Relaxed crystal structures

Fe3Al2Si3 (P-1), relaxed in r2SCAN+rVV10:
{"group": "P-1", "cell": {"a": 4.553, "b": 6.259, "c": 7.379, "alpha": 101.83, "beta": 106.78, "gamma": 100.58}, "sites": [["Fe", "2i", 0.0389, 0.2916, 0.414], ["Fe", "2i", 0.1344, 0.3181, 0.0569], ["Fe", "2i", 0.3642, 0.028, 0.2327], ["Al", "2i", 0.051, 0.6448, 0.2723], ["Al", "2i", 0.4133, 0.6747, 0.0508], ["Si", "2i", 0.1804, 0.9772, 0.8875], ["Si", "2i", 0.2757, 0.0421, 0.5328], ["Si", "2i", 0.458, 0.5868, 0.6522]]}

Sb3O4F (P21/c), relaxed in r2SCAN+rVV10:
{"group": "P2_1/c", "cell": {"a": 4.163, "b": 5.731, "c": 23.521, "beta": 79.9}, "sites": [["Sb", "4e", 0.3319, 0.4119, 0.4097], ["Sb", "4e", 0.8163, 0.8624, 0.4332], ["Sb", "4e", 0.7231, 0.9665, 0.2841], ["O", "4e", 0.3262, 0.7537, 0.4249], ["O", "4e", 0.8373, 0.5189, 0.4131], ["O", "4e", 0.8999, 0.014, 0.3589], ["O", "4e", 0.9974, 0.205, 0.2428], ["F", "4e", 0.4284, 0.4463, 0.3273]]}
